Relaxed crystal structures

CsGe (P-43n), relaxed in r2SCAN:
{"group": "P-43n", "cell": {"a": 13.761}, "sites": [["Cs", "8e", 0.333, 0.333, 0.333], ["Cs", "24i", 0.337, 0.1409, 0.0653], ["Ge", "8e", 0.066, 0.066, 0.066], ["Ge", "24i", 0.0615, 0.3148, 0.4288]]}

Cs4PbGe3 (P-43n), relaxed in r2SCAN:
{"group": "P-43n", "cell": {"a": 14.036}, "sites": [["Cs", "8e", 0.324, 0.324, 0.324], ["Cs", "24i", 0.3473, 0.1403, 0.0624], ["Pb", "8e", 0.0773, 0.0773, 0.0773], ["Ge", "24i", 0.0612, 0.3131, 0.4303]]}

Cs2PbGe (I-42d), relaxed in r2SCAN:
{"group": "I-42d", "cell": {"a": 11.969, "c": 19.614}, "sites": [["Cs", "8d", 0.8482, 0.25, 0.125], ["Cs", "8d", 0.3653, 0.25, 0.125], ["Cs", "16e", 0.392, 0.8695, 0.0053], ["Pb", "16e", 0.0658, 0.8892, 0.9442], ["Ge", "16e", 0.0578, 0.0912, 0.4535]]}

Cs2PbGe (I-4c2), relaxed in r2SCAN:
{"group": "I-4c2", "cell": {"a": 12.026, "c": 19.608}, "sites": [["Cs", "16i", 0.8627, 0.2564, 0.8678], ["Cs", "8h", 0.616, 0.116, 0], ["Cs", "8e", 0.374, 0.374, 0.25], ["Pb", "16i", 0.0618, 0.8877, 0.0554], ["Ge", "16i", 0.943, 0.5913, 0.2034]]}

Cs2SnGe (I-4c2), relaxed in r2SCAN:
{"group": "I-4c2", "cell": {"a": 11.928, "c": 19.486}, "sites": [["Cs", "16i", 0.8608, 0.2556, 0.8689], ["Cs", "8h", 0.6168, 0.1168, 0], ["Cs", "8e", 0.3756, 0.3756, 0.25], ["Sn", "16i", 0.0621, 0.8931, 0.0531], ["Ge", "16i", 0.9421, 0.5916, 0.2032]]}

Cs2PbGe (Ibca), relaxed in r2SCAN:
{"group": "Ibca", "cell": {"a": 12.35, "b": 11.643, "c": 19.583}, "sites": [["Cs", "8c", 0.1396, 0, 0.25], ["Cs", "8d", 0.25, 0.6108, 0], ["Cs", "16f", 0.1269, 0.3633, 0.135], ["Pb", "16f", 0.0608, 0.1355, 0.4291], ["Ge", "16f", 0.0902, 0.3067, 0.3251]]}

Cs4PbSnGe2 (I-4), relaxed in r2SCAN:
{"group": "I-4", "cell": {"a": 11.977, "c": 19.541}, "sites": [["Cs", "8g", 0.8613, 0.2576, 0.8689], ["Cs", "8g", 0.8623, 0.7454, 0.3678], ["Cs", "8g", 0.6142, 0.1187, 0.0001], ["Cs", "8g", 0.3759, 0.3739, 0.2489], ["Pb", "8g", 0.0618, 0.8871, 0.0556], ["Sn", "8g", 0.0619, 0.1065, 0.5529], ["Ge", "8g", 0.9426, 0.5915, 0.2032], ["Ge", "8g", 0.9423, 0.4087, 0.7033]]}

Cs2PbGe (I-42d), relaxed in r2SCANh:
{"group": "I-42d", "cell": {"a": 11.964, "c": 19.579}, "sites": [["Cs", "8d", 0.8486, 0.25, 0.125], ["Cs", "8d", 0.3651, 0.25, 0.125], ["Cs", "16e", 0.392, 0.8694, 0.0052], ["Pb", "16e", 0.0657, 0.8897, 0.9444], ["Ge", "16e", 0.058, 0.0907, 0.4537]]}

Cs2PbGe (P-42c), relaxed in r2SCANh:
{"group": "P-42c", "cell": {"a": 14.314, "c": 14.347}, "sites": [["Cs", "8n", 0.8225, 0.3366, 0.074], ["Cs", "8n", 0.8334, 0.1529, 0.8156], ["Cs", "8n", 0.5643, 0.3492, 0.8865], ["Cs", "8n", 0.632, 0.0635, 0.0982], ["Pb", "8n", 0.5763, 0.0751, 0.8257], ["Pb", "8n", 0.9188, 0.0708, 0.0747], ["Ge", "8n", 0.56, 0.314, 0.1816], ["Ge", "8n", 0.8096, 0.4316, 0.809]]}

Cs2PbGe (P-42c), relaxed in r2SCAN:
{"group": "P-42c", "cell": {"a": 14.326, "c": 14.366}, "sites": [["Cs", "8n", 0.8436, 0.3323, 0.0935], ["Cs", "8n", 0.8446, 0.1316, 0.8154], ["Cs", "8n", 0.5673, 0.3233, 0.889], ["Cs", "8n", 0.6495, 0.0701, 0.0723], ["Ge", "8n", 0.5631, 0.0639, 0.8135], ["Ge", "8n", 0.9315, 0.06, 0.0619], ["Pb", "8n", 0.5678, 0.3223, 0.1668], ["Pb", "8n", 0.8292, 0.4166, 0.8187]]}
